Relaxed surfaces of NiO (Fm-3m)

Miller indices refer to the conventional cell with roughly a = 4.2 Å. A slab's termination, or an adsorbate's site, needn't be the most stable one. Unless it was free, the lattice is the bulk crystal's, which may come from another functional.

A (100) slab with OH added as an adsorbate (HNi16O17, net moment 1 μB), relaxed in r2SCAN with the first 16 atoms held:
34
Lattice="-5.8953 0 0 -2.9476 -5.8787 0 0 0 20.2241" pbc="T T F"
Ni -7.369 -4.427 5.774
Ni -4.421 -4.427 5.774
O -5.895 -2.955 5.764
O -2.948 -2.955 5.764
Ni -4.421 -1.488 5.774
Ni -1.474 -1.488 5.774
O -5.895 -0.016 5.764
O -2.948 -0.016 5.764
O -7.369 -4.408 7.825
O -4.421 -4.408 7.825
Ni -5.895 -2.94 7.814
Ni -2.948 -2.94 7.814
O -4.421 -1.469 7.825
O -1.474 -1.469 7.825
Ni -2.948 0 7.814
Ni 0 0 7.814
Ni -1.474 -1.456 9.846
Ni -4.421 -4.415 9.866
O -5.923 -2.91 9.866
O -2.919 -2.909 9.866
O -2.933 -0.01 9.882
O -0.016 -0.011 9.881
Ni -7.369 -4.428 9.952
Ni -4.421 -1.432 9.953
O -1.473 -1.524 11.715
O -4.421 -4.282 11.816
Ni -5.885 -2.914 11.923
Ni -2.957 -2.914 11.923
O -7.369 -4.388 11.985
O -4.421 -1.441 11.992
Ni -5.792 -5.84 12.172
Ni -3.05 -5.84 12.173
O -1.474 -0.015 13.72
H -1.474 -0.805 14.27

A (100) slab with OH added as an adsorbate (HNi16O17, net moment 1 μB), relaxed in r2SCAN with the first 16 atoms held:
34
Lattice="-5.8953 0 0 -2.9476 -5.8787 0 0 0 20.2241" pbc="T T F"
Ni -7.369 -4.427 5.774
Ni -4.421 -4.427 5.774
O -5.895 -2.955 5.764
O -2.948 -2.955 5.764
Ni -4.421 -1.488 5.774
Ni -1.474 -1.488 5.774
O -5.895 -0.016 5.764
O -2.948 -0.016 5.764
O -7.369 -4.408 7.825
O -4.421 -4.408 7.825
Ni -5.895 -2.94 7.814
Ni -2.948 -2.94 7.814
O -4.421 -1.469 7.825
O -1.474 -1.469 7.825
Ni -2.948 0 7.814
Ni 0 0 7.814
O -5.894 -5.869 9.892
Ni -7.366 -4.398 9.902
Ni -4.424 -4.402 9.914
O -5.891 -2.934 9.893
O -2.953 -2.933 9.888
Ni -4.422 -1.461 9.905
Ni -1.478 -1.462 9.904
O -2.95 -5.868 10.015
O -7.36 -4.371 11.909
Ni -2.944 -2.929 11.947
O -4.428 -1.45 11.914
O -1.491 -1.452 11.91
Ni -5.912 -5.856 11.954
Ni -2.953 -5.859 12.019
O -4.409 -4.402 11.953
Ni -5.904 -2.887 11.956
O -5.848 -0.027 13.804
H -3.594 -5.307 14.111

A (100) slab with O added as an adsorbate (Ni16O17), relaxed in HSE06+D4 with the first 16 atoms held:
33
Lattice="-5.8953 0 0 -2.9476 -5.8787 0 0 0 20.2241" pbc="T T F"
Ni -7.369 -4.427 5.774
Ni -4.421 -4.427 5.774
O -5.895 -2.955 5.764
O -2.948 -2.955 5.764
Ni -4.421 -1.488 5.774
Ni -1.474 -1.488 5.774
O -5.895 -0.016 5.764
O -2.948 -0.016 5.764
O -7.369 -4.408 7.825
O -4.421 -4.408 7.825
Ni -5.895 -2.94 7.814
Ni -2.948 -2.94 7.814
O -4.421 -1.469 7.825
O -1.474 -1.469 7.825
Ni -2.948 0 7.814
Ni 0 0 7.814
Ni -7.369 -4.405 9.887
Ni -4.421 -4.405 9.887
O -5.891 -2.931 9.867
O -2.951 -2.931 9.867
Ni -1.474 -1.464 9.875
Ni -4.421 -1.436 9.931
O -2.926 0.001 9.943
O -0.022 0.001 9.943
O -7.369 -4.383 11.913
O -4.421 -4.285 11.941
Ni -5.817 -2.948 11.921
Ni -3.025 -2.948 11.921
O -1.474 -1.858 11.875
O -4.421 -1.406 11.982
Ni -5.945 -5.71 12.053
Ni -2.898 -5.71 12.053
O -1.474 -0.783 12.808
